Relaxed structures from a DFT study of Hf on Co's site at the basal ⟨a⟩ edge dislocation in Co (P63/mmc)

They can include metastable forms and reference structures, such as a clean host or a free molecule. Learned potentials proposed many of the starting structures, and made any amorphous part.

The defect in the dipole's cell (Co743Hf, net moment 1230.7 μB), relaxed in RPBE with the first 500 atoms held:
744
Lattice="39.1538 0 0 0.0682 24.4975 2.1788 0 0 8.7151" pbc="T T T"
Co 9.427 5.296 0.511
Co 12.111 5.293 0.528
Co 4.012 5.225 0.642
Co 6.728 5.303 0.561
Co 14.832 5.261 0.603
Co 19.924 0.987 0.742
Co 38.115 0.956 0.746
Co 1.569 1.085 0.725
Co 17.309 1.12 0.718
Co 4.181 1.202 0.7
Co 14.694 1.227 0.691
Co 6.795 1.272 0.68
Co 9.428 1.291 0.673
Co 12.07 1.279 0.676
Co 25.227 4.828 0.71
Co 27.77 4.785 0.712
Co 30.311 4.782 0.713
Co 32.853 4.818 0.712
Co 22.678 4.904 0.705
Co 35.397 4.888 0.71
Co 20.113 5.01 0.694
Co 37.952 4.985 0.704
Co 1.378 5.101 0.686
Co 17.511 5.135 0.667
Co 27.724 0.73 0.791
Co 30.327 0.726 0.792
Co 25.126 0.775 0.777
Co 32.924 0.762 0.779
Co 35.516 0.841 0.763
Co 22.529 0.862 0.76
Co 5.88 9.446 0.857
Co 10.704 9.447 0.927
Co 8.297 9.457 0.914
Co 13.114 9.45 0.887
Co 8.098 3.301 1.234
Co 10.758 3.294 1.22
Co 2.815 3.167 1.345
Co 16.056 3.208 1.316
Co 5.452 3.277 1.287
Co 13.414 3.287 1.257
Co 29.032 2.748 1.447
Co 23.881 2.838 1.432
Co 26.457 2.773 1.443
Co 31.605 2.765 1.446
Co 34.178 2.823 1.438
Co 21.295 2.939 1.408
Co 36.756 2.914 1.421
Co 0.197 3.033 1.391
Co 18.688 3.068 1.37
Co 31.555 6.834 1.409
Co 34.058 6.886 1.416
Co 36.555 6.968 1.428
Co 39.034 7.077 1.449
Co 36.426 11.074 1.426
Co 36.335 15.195 1.408
Co 19.091 7.109 1.463
Co 2.326 7.209 1.496
Co 16.668 7.256 1.538
Co 38.873 11.199 1.466
Co 2.159 11.333 1.507
Co 38.774 15.333 1.453
Co 2.073 15.455 1.482
Co 4.541 15.55 1.504
Co 7.018 15.61 1.521
Co 9.498 15.634 1.53
Co 11.977 15.621 1.527
Co 14.454 15.571 1.511
Co 4.726 7.351 1.606
Co 4.603 11.448 1.552
Co 7.053 11.51 1.598
Co 9.497 11.519 1.625
Co 11.937 11.513 1.614
Co 14.385 11.471 1.573
Co 7.105 7.394 1.748
Co 14.284 7.38 1.679
Co 9.499 7.357 1.81
Co 11.901 7.366 1.789
Co 8.084 5.301 2.708
Co 10.768 5.293 2.689
Co 13.466 5.29 2.739
Co 2.685 5.163 2.847
Co 16.184 5.202 2.819
Co 5.364 5.279 2.782
Co 34.017 8.931 2.846
Co 36.408 13.135 2.837
Co 36.248 17.255 2.838
Co 23.828 0.813 2.948
Co 21.228 0.921 2.93
Co 36.815 0.895 2.934
Co 0.264 1.021 2.915
Co 2.875 1.147 2.892
Co 18.617 1.054 2.909
Co 5.487 1.244 2.867
Co 16.001 1.18 2.883
Co 8.109 1.286 2.854
Co 10.75 1.288 2.852
Co 13.384 1.26 2.861
Co 26.499 4.802 2.89
Co 29.041 4.779 2.891
Co 31.582 4.795 2.891
Co 34.124 4.849 2.89
Co 23.953 4.862 2.887
Co 36.673 4.933 2.886
Co 0.084 5.042 2.875
Co 21.398 4.954 2.88
Co 18.818 5.07 2.862
Co 36.488 9.019 2.867
Co 38.945 9.135 2.894
Co 2.234 9.27 2.934
Co 38.848 13.268 2.879
Co 2.138 13.397 2.919
Co 38.682 17.392 2.898
Co 2 17.507 2.923
Co 4.494 17.596 2.936
Co 14.507 17.618 2.94
Co 6.996 17.656 2.944
Co 9.501 17.681 2.947
Co 12.005 17.668 2.946
Co 1.774 21.559 2.94
Co 17.234 21.588 2.938
Co 4.356 21.657 2.92
Co 6.929 21.723 2.91
Co 12.077 21.736 2.91
Co 14.652 21.68 2.919
Co 9.502 21.751 2.907
Co 26.424 0.747 2.964
Co 29.026 0.724 2.973
Co 31.626 0.739 2.966
Co 34.22 0.796 2.95
Co 16.754 9.315 2.956
Co 4.665 9.403 2.997
Co 14.325 9.43 3.032
Co 4.591 13.5 2.958
Co 14.402 13.522 2.971
Co 7.047 13.562 2.987
Co 9.499 13.581 2.998
Co 11.949 13.57 2.994
Co 35.703 21.3 3.024
Co 38.328 21.434 2.974
Co 9.501 9.449 3.107
Co 7.091 9.462 3.068
Co 11.908 9.45 3.091
Co 6.774 3.299 3.437
Co 9.428 3.297 3.399
Co 12.088 3.293 3.412
Co 1.503 3.099 3.549
Co 17.375 3.14 3.523
Co 4.133 3.23 3.496
Co 14.736 3.26 3.465
Co 25.169 2.801 3.617
Co 27.744 2.755 3.625
Co 30.319 2.752 3.626
Co 32.892 2.789 3.622
Co 22.59 2.884 3.6
Co 35.466 2.864 3.609
Co 19.995 3.001 3.57
Co 38.051 2.971 3.586
Co 32.807 6.855 3.591
Co 35.308 6.923 3.6
Co 37.798 7.02 3.615
Co 1.109 7.141 3.646
Co 35.2 11.022 3.585
Co 37.65 11.134 3.625
Co 37.553 15.265 3.612
Co 0.845 15.397 3.647
Co 3.142 19.59 3.646
Co 15.861 19.616 3.647
Co 5.689 19.667 3.643
Co 8.231 19.712 3.642
Co 10.772 19.718 3.642
Co 13.314 19.685 3.644
Co 36.955 23.383 3.635
Co 0.411 23.512 3.613
Co 18.601 23.545 3.607
Co 3.012 23.633 3.595
Co 5.606 23.722 3.579
Co 13.402 23.739 3.573
Co 15.998 23.662 3.589
Co 8.2 23.768 3.565
Co 10.802 23.773 3.561
Co 17.873 7.18 3.671
Co 3.531 7.281 3.721
Co 0.939 11.266 3.665
Co 3.38 11.396 3.708
Co 15.61 11.429 3.727
Co 3.305 15.506 3.672
Co 5.779 15.585 3.692
Co 8.258 15.627 3.706
Co 10.738 15.632 3.709
Co 13.216 15.601 3.699
Co 37.147 19.369 3.677
Co 0.583 19.487 3.654
Co 31.726 23.219 3.678
Co 34.343 23.275 3.661
Co 15.473 7.331 3.782
Co 5.828 11.487 3.755
Co 8.277 11.519 3.794
Co 10.717 11.517 3.803
Co 13.16 11.499 3.775
Co 5.916 7.396 3.861
Co 13.095 7.382 3.925
Co 8.299 7.373 3.97
Co 10.701 7.354 3.988
Co 6.728 5.302 4.919
Co 9.427 5.296 4.868
Co 12.111 5.294 4.886
Co 14.694 1.227 5.049
Co 6.795 1.272 5.037
Co 9.428 1.291 5.031
Co 12.07 1.279 5.034
Co 1.378 5.101 5.043
Co 17.511 5.135 5.024
Co 4.011 5.226 4.999
Co 14.831 5.261 4.96
Co 35.254 8.971 5.035
Co 37.628 13.2 5.037
Co 27.724 0.73 5.149
Co 25.126 0.775 5.135
Co 32.924 0.762 5.137
Co 35.516 0.841 5.121
Co 22.529 0.862 5.118
Co 19.924 0.987 5.099
Co 38.115 0.956 5.104
Co 1.569 1.085 5.083
Co 17.309 1.12 5.075
Co 4.181 1.202 5.058
Co 25.227 4.828 5.067
Co 27.77 4.785 5.07
Co 30.311 4.782 5.07
Co 32.853 4.818 5.07
Co 22.678 4.904 5.063
Co 35.397 4.888 5.068
Co 20.113 5.01 5.052
Co 37.952 4.985 5.061
Co 37.719 9.074 5.058
Co 1.014 9.201 5.09
Co 3.45 9.34 5.14
Co 0.915 13.334 5.078
Co 3.363 13.453 5.117
Co 37.459 17.326 5.054
Co 0.76 17.452 5.092
Co 3.245 17.555 5.109
Co 5.744 17.63 5.119
Co 13.257 17.647 5.123
Co 8.248 17.673 5.125
Co 10.753 17.679 5.126
Co 0.477 21.499 5.134
Co 3.067 21.612 5.108
Co 15.941 21.639 5.106
Co 5.642 21.695 5.093
Co 8.215 21.742 5.087
Co 10.789 21.749 5.087
Co 13.364 21.713 5.092
Co 30.327 0.726 5.15
Co 5.88 9.446 5.214
Co 15.539 9.382 5.171
Co 13.114 9.45 5.245
Co 5.819 13.536 5.153
Co 8.274 13.576 5.174
Co 10.724 13.579 5.176
Co 13.175 13.552 5.164
Co 34.384 21.243 5.232
Co 37.018 21.367 5.176
Co 10.704 9.447 5.285
Co 8.297 9.457 5.272
Co 5.452 3.278 5.645
Co 8.099 3.301 5.591
Co 10.759 3.294 5.577
Co 13.414 3.287 5.615
Co 0.197 3.033 5.748
Co 18.688 3.068 5.727
Co 2.815 3.167 5.703
Co 16.056 3.208 5.674
Co 6.902 23.75 5.75
Co 9.5 23.775 5.739
Co 12.103 23.761 5.744
Co 29.031 2.748 5.805
Co 23.881 2.838 5.789
Co 26.457 2.773 5.801
Co 31.605 2.765 5.803
Co 34.178 2.823 5.795
Co 21.295 2.939 5.766
Co 36.756 2.914 5.778
Co 31.555 6.834 5.767
Co 34.058 6.886 5.774
Co 36.555 6.968 5.786
Co 19.091 7.109 5.82
Co 39.034 7.077 5.806
Co 36.426 11.074 5.784
Co 38.873 11.199 5.823
Co 36.335 15.195 5.766
Co 38.774 15.333 5.81
Co 2.073 15.455 5.839
Co 38.447 19.429 5.842
Co 1.865 19.542 5.828
Co 4.416 19.633 5.823
Co 6.96 19.694 5.821
Co 9.501 19.72 5.82
Co 12.043 19.706 5.822
Co 14.587 19.655 5.824
Co 33.036 23.24 5.85
Co 35.649 23.324 5.827
Co 38.261 23.447 5.803
Co 19.906 23.478 5.797
Co 1.712 23.575 5.783
Co 17.298 23.608 5.777
Co 4.309 23.683 5.766
Co 14.7 23.706 5.76
Co 2.326 7.209 5.854
Co 16.668 7.256 5.895
Co 2.159 11.333 5.865
Co 4.603 11.448 5.91
Co 14.385 11.471 5.93
Co 4.541 15.55 5.861
Co 7.018 15.61 5.879
Co 9.498 15.634 5.888
Co 11.977 15.621 5.884
Co 14.454 15.571 5.869
Co 35.831 19.305 5.878
Co 4.726 7.352 5.964
Co 14.284 7.38 6.036
Co 7.053 11.51 5.956
Co 9.497 11.519 5.982
Co 11.937 11.513 5.972
Co 7.105 7.393 6.106
Co 11.901 7.366 6.147
Co 9.498 7.357 6.167
Co 10.768 5.293 7.047
Co 5.364 5.28 7.14
Co 8.084 5.301 7.065
Co 13.467 5.29 7.097
Co 2.875 1.147 7.249
Co 5.487 1.244 7.225
Co 16.001 1.18 7.24
Co 8.109 1.286 7.211
Co 10.75 1.288 7.21
Co 13.385 1.26 7.218
Co 26.499 4.802 7.247
Co 29.041 4.779 7.249
Co 31.582 4.795 7.249
Co 34.124 4.849 7.248
Co 23.953 4.862 7.244
Co 36.673 4.933 7.244
Co 0.084 5.042 7.233
Co 21.398 4.954 7.237
Co 18.818 5.07 7.22
Co 2.685 5.163 7.205
Co 16.184 5.202 7.176
Co 34.017 8.931 7.204
Co 36.488 9.019 7.225
Co 36.408 13.135 7.194
Co 38.848 13.268 7.237
Co 36.248 17.255 7.195
Co 26.424 0.747 7.322
Co 29.026 0.724 7.33
Co 31.626 0.739 7.323
Co 23.828 0.813 7.305
Co 34.22 0.796 7.308
Co 21.228 0.921 7.288
Co 36.815 0.895 7.292
Co 0.264 1.021 7.273
Co 18.617 1.054 7.266
Co 38.945 9.135 7.252
Co 2.234 9.27 7.291
Co 16.754 9.314 7.314
Co 2.138 13.397 7.276
Co 4.591 13.5 7.315
Co 14.402 13.522 7.328
Co 7.047 13.562 7.345
Co 38.682 17.392 7.256
Co 2 17.507 7.28
Co 4.494 17.596 7.293
Co 14.507 17.618 7.297
Co 6.996 17.656 7.302
Co 9.501 17.681 7.305
Co 12.005 17.668 7.304
Co 38.328 21.434 7.332
Co 1.774 21.558 7.298
Co 17.234 21.588 7.296
Co 4.356 21.658 7.278
Co 6.929 21.723 7.268
Co 12.077 21.736 7.267
Co 14.652 21.68 7.276
Co 9.502 21.751 7.265
Co 4.665 9.403 7.354
Co 14.325 9.43 7.389
Co 7.091 9.461 7.426
Co 11.908 9.45 7.449
Co 9.499 13.581 7.356
Co 11.949 13.57 7.351
Co 35.703 21.3 7.382
Co 9.501 9.449 7.464
Co 6.773 3.299 7.794
Co 9.428 3.296 7.756
Co 12.088 3.293 7.769
Co 14.736 3.26 7.823
Co 19.995 3.001 7.927
Co 38.051 2.971 7.944
Co 1.503 3.099 7.906
Co 17.375 3.14 7.881
Co 4.133 3.23 7.853
Co 32.807 6.855 7.948
Co 35.2 11.022 7.943
Co 5.605 23.722 7.937
Co 13.402 23.739 7.93
Co 15.998 23.662 7.947
Co 8.2 23.768 7.922
Co 10.802 23.773 7.919
Co 25.169 2.801 7.975
Co 27.744 2.755 7.982
Co 30.319 2.752 7.983
Co 32.892 2.789 7.979
Co 22.59 2.884 7.958
Co 35.466 2.864 7.967
Co 35.308 6.923 7.958
Co 37.798 7.02 7.973
Co 1.109 7.141 8.003
Co 17.873 7.18 8.028
Co 37.65 11.134 7.982
Co 0.939 11.266 8.022
Co 37.553 15.265 7.969
Co 0.845 15.397 8.005
Co 3.305 15.506 8.03
Co 5.779 15.585 8.049
Co 37.147 19.368 8.035
Co 0.583 19.487 8.012
Co 3.142 19.59 8.003
Co 15.861 19.616 8.005
Co 5.689 19.667 8
Co 8.231 19.712 7.999
Co 10.772 19.718 8
Co 13.314 19.685 8.001
Co 31.726 23.219 8.035
Co 34.343 23.275 8.018
Co 36.955 23.383 7.993
Co 0.411 23.512 7.971
Co 18.601 23.545 7.965
Co 3.012 23.633 7.953
Co 3.531 7.281 8.078
Co 15.473 7.33 8.139
Co 3.38 11.396 8.066
Co 15.61 11.429 8.085
Co 5.828 11.487 8.112
Co 13.16 11.5 8.132
Co 8.258 15.627 8.063
Co 10.738 15.632 8.067
Co 13.216 15.601 8.056
Co 5.916 7.397 8.218
Co 8.276 11.519 8.152
Co 10.717 11.517 8.16
Co 8.298 7.372 8.327
Co 10.701 7.354 8.346
Co 13.095 7.382 8.282
Co 35.254 8.971 9.392
Co 37.719 9.074 9.416
Co 1.014 9.201 9.448
Co 37.628 13.2 9.395
Co 0.915 13.334 9.435
Co 37.459 17.326 9.411
Co 0.76 17.452 9.449
Co 5.642 21.695 9.45
Co 8.215 21.742 9.444
Co 10.789 21.749 9.444
Co 13.364 21.713 9.449
Co 3.45 9.34 9.498
Co 15.539 9.382 9.529
Co 3.363 13.453 9.475
Co 5.819 13.536 9.511
Co 8.274 13.576 9.531
Co 10.724 13.579 9.534
Co 13.175 13.551 9.521
Co 3.245 17.555 9.466
Co 5.744 17.63 9.477
Co 13.257 17.647 9.48
Co 8.248 17.673 9.482
Co 10.753 17.679 9.484
Co 37.018 21.367 9.533
Co 0.477 21.499 9.492
Co 3.066 21.612 9.465
Co 15.941 21.639 9.463
Co 34.384 21.243 9.589
Co 1.712 23.575 10.14
Co 17.298 23.608 10.134
Co 4.309 23.683 10.124
Co 6.902 23.75 10.108
Co 14.7 23.706 10.117
Co 9.5 23.776 10.097
Co 12.103 23.761 10.102
Co 35.831 19.305 10.236
Co 38.447 19.429 10.2
Co 1.865 19.542 10.185
Co 4.416 19.632 10.18
Co 6.96 19.694 10.178
Co 9.501 19.72 10.178
Co 12.043 19.706 10.179
Co 14.587 19.655 10.181
Co 33.036 23.24 10.207
Co 35.649 23.324 10.184
Co 38.261 23.447 10.16
Co 19.906 23.478 10.154
Co 26.547 6.835 1.411
Co 29.052 6.813 1.408
Co 24.045 6.894 1.418
Co 21.554 6.984 1.432
Co 26.616 10.908 1.358
Co 29.068 10.908 1.361
Co 31.519 10.924 1.363
Co 24.161 10.969 1.386
Co 33.973 10.978 1.388
Co 21.709 11.086 1.438
Co 21.781 15.211 1.408
Co 19.266 11.226 1.478
Co 16.83 11.369 1.524
Co 19.355 15.361 1.454
Co 16.913 15.484 1.487
Co 29.09 17.143 2.534
Co 26.701 17.272 2.547
Co 31.486 17.118 2.574
Co 26.667 12.894 2.736
Co 29.094 12.966 2.732
Co 31.527 12.975 2.744
Co 33.861 17.121 2.707
Co 24.254 17.28 2.681
Co 26.583 8.877 2.835
Co 29.063 8.856 2.825
Co 31.541 8.875 2.83
Co 24.141 12.949 2.783
Co 33.969 13.027 2.788
Co 21.716 13.142 2.843
Co 21.875 17.27 2.837
Co 24.103 8.935 2.852
Co 21.634 9.03 2.872
Co 19.186 9.163 2.904
Co 19.283 13.292 2.883
Co 16.848 13.426 2.929
Co 19.454 17.422 2.896
Co 16.992 17.536 2.925
Co 22.455 21.332 3.031
Co 19.834 21.464 2.976
Co 27.771 21.231 3.131
Co 30.413 21.196 3.127
Co 33.064 21.207 3.081
Co 25.095 21.253 3.089
Co 27.979 15.041 3.41
Co 30.327 15.041 3.429
Co 27.853 10.901 3.55
Co 30.298 10.911 3.539
Co 32.714 15.04 3.478
Hf 25.463 15.089 3.513
Co 27.799 6.82 3.588
Co 30.304 6.818 3.588
Co 22.797 6.935 3.603
Co 25.295 6.86 3.593
Co 20.317 7.042 3.624
Co 25.388 10.949 3.563
Co 32.748 10.946 3.553
Co 22.922 11.015 3.605
Co 20.481 11.152 3.636
Co 22.928 15.143 3.555
Co 35.128 15.126 3.555
Co 20.551 15.289 3.616
Co 21.21 23.412 3.633
Co 18.047 11.3 3.68
Co 18.13 15.427 3.653
Co 15.682 15.532 3.68
Co 34.491 19.245 3.73
Co 21.007 19.396 3.684
Co 18.419 19.518 3.658
Co 26.452 23.238 3.675
Co 29.097 23.215 3.685
Co 23.825 23.307 3.657
Co 29.067 19.195 3.848
Co 31.764 19.195 3.808
Co 23.668 19.303 3.776
Co 26.389 19.285 3.802
Co 27.836 17.082 4.718
Co 30.264 17.134 4.723
Co 32.661 17.099 4.81
Co 27.827 13.008 4.905
Co 30.29 12.971 4.912
Co 32.739 12.996 4.944
Co 23.111 17.15 4.942
Co 25.47 17.32 4.878
Co 25.342 8.902 5.025
Co 27.821 8.859 5.009
Co 30.298 8.867 5.006
Co 32.779 8.899 5.016
Co 22.868 8.972 5.043
Co 25.399 12.913 5.02
Co 22.978 13.115 4.991
Co 35.188 13.074 4.992
Co 20.515 13.217 5.04
Co 35.046 17.183 4.959
Co 20.688 17.354 5.049
Co 20.412 9.099 5.067
Co 17.969 9.239 5.106
Co 18.073 13.365 5.086
Co 15.626 13.479 5.13
Co 18.234 17.481 5.093
Co 15.752 17.581 5.112
Co 18.532 21.529 5.135
Co 23.774 21.295 5.244
Co 21.145 21.391 5.181
Co 26.436 21.239 5.303
Co 29.083 21.198 5.314
Co 31.743 21.196 5.285
Co 29.096 15.043 5.604
Co 31.497 15.036 5.628
Co 26.625 10.916 5.739
Co 29.067 10.921 5.715
Co 31.519 10.926 5.722
Co 33.973 10.979 5.746
Co 26.697 15.036 5.736
Co 33.911 15.071 5.693
Co 26.547 6.837 5.769
Co 29.052 6.813 5.766
Co 24.045 6.894 5.777
Co 21.553 6.984 5.79
Co 24.149 10.968 5.767
Co 21.709 11.101 5.791
Co 19.266 11.229 5.837
Co 24.204 15.106 5.792
Co 21.782 15.209 5.769
Co 19.357 15.362 5.816
Co 16.914 15.484 5.846
Co 19.712 19.457 5.848
Co 17.138 19.57 5.83
Co 25.138 23.264 5.849
Co 22.514 23.357 5.825
Co 16.83 11.37 5.882
Co 33.132 19.202 5.947
Co 22.332 19.316 5.883
Co 27.777 23.222 5.859
Co 30.412 23.208 5.859
Co 27.723 19.187 6.007
Co 30.418 19.197 6.005
Co 25.016 19.322 6.007
Co 29.072 17.144 6.885
Co 31.475 17.116 6.931
Co 26.671 17.113 6.977
Co 26.633 12.984 7.141
Co 29.072 12.974 7.084
Co 31.517 12.98 7.102
Co 33.966 13.029 7.145
Co 33.857 17.121 7.063
Co 24.289 17.189 7.087
Co 24.105 8.936 7.216
Co 26.579 8.88 7.198
Co 29.06 8.862 7.182
Co 31.54 8.878 7.188
Co 21.637 9.037 7.229
Co 24.175 13.034 7.178
Co 21.732 13.151 7.195
Co 19.292 13.296 7.241
Co 21.893 17.275 7.179
Co 19.188 9.166 7.262
Co 16.85 13.427 7.286
Co 19.462 17.42 7.255
Co 16.995 17.535 7.282
Co 19.835 21.462 7.334
Co 33.066 21.208 7.437
Co 22.456 21.326 7.384
Co 27.755 21.2 7.484
Co 30.42 21.2 7.479
Co 25.105 21.255 7.476
Co 27.899 15.048 7.81
Co 30.296 15.044 7.784
Co 32.702 15.041 7.833
Co 27.799 6.82 7.945
Co 30.303 6.819 7.944
Co 25.295 6.858 7.949
Co 27.847 10.914 7.901
Co 30.293 10.916 7.894
Co 32.745 10.947 7.909
Co 25.388 10.96 7.922
Co 25.451 15.053 7.863
Co 35.124 15.127 7.911
Co 23.004 15.15 7.913
Co 22.797 6.936 7.96
Co 20.318 7.044 7.98
Co 22.929 11.03 7.953
Co 20.486 11.158 7.992
Co 18.049 11.302 8.037
Co 20.577 15.289 7.972
Co 18.139 15.426 8.01
Co 15.685 15.532 8.037
Co 21.014 19.393 8.044
Co 18.421 19.517 8.016
Co 26.46 23.238 8.031
Co 29.092 23.209 8.037
Co 23.822 23.302 8.015
Co 21.21 23.41 7.991
Co 34.491 19.244 8.088
Co 23.654 19.288 8.119
Co 26.394 19.203 8.186
Co 29.088 19.208 8.186
Co 31.772 19.195 8.163
Co 30.286 17.136 9.078
Co 27.887 17.162 9.088
Co 25.477 17.09 9.208
Co 32.673 17.101 9.166
Co 25.406 13.032 9.348
Co 27.862 12.975 9.28
Co 30.299 12.971 9.268
Co 32.744 12.996 9.3
Co 35.19 13.074 9.348
Co 23.077 17.198 9.305
Co 35.05 17.183 9.316
Co 25.341 8.893 9.38
Co 27.825 8.859 9.365
Co 30.302 8.864 9.361
Co 32.78 8.899 9.373
Co 22.865 8.976 9.399
Co 20.409 9.097 9.422
Co 22.944 13.087 9.355
Co 20.507 13.219 9.397
Co 18.069 13.364 9.442
Co 20.678 17.351 9.408
Co 18.229 17.482 9.449
Co 17.968 9.238 9.463
Co 15.625 13.479 9.487
Co 15.751 17.581 9.469
Co 21.145 21.39 9.538
Co 18.532 21.529 9.491
Co 31.745 21.198 9.642
Co 23.771 21.282 9.604
Co 26.439 21.233 9.651
Co 29.104 21.22 9.66
Co 26.719 15.076 9.937
Co 29.111 15.05 9.957
Co 31.505 15.036 9.981
Co 24.194 15.101 10
Co 33.914 15.071 10.05
Co 19.712 19.459 10.204
Co 17.138 19.571 10.187
Co 27.776 23.223 10.217
Co 30.416 23.214 10.22
Co 25.139 23.264 10.201
Co 22.516 23.354 10.183
Co 33.13 19.203 10.308
Co 22.34 19.327 10.262
Co 25.054 19.272 10.295
Co 30.429 19.202 10.367
Co 27.776 19.255 10.352
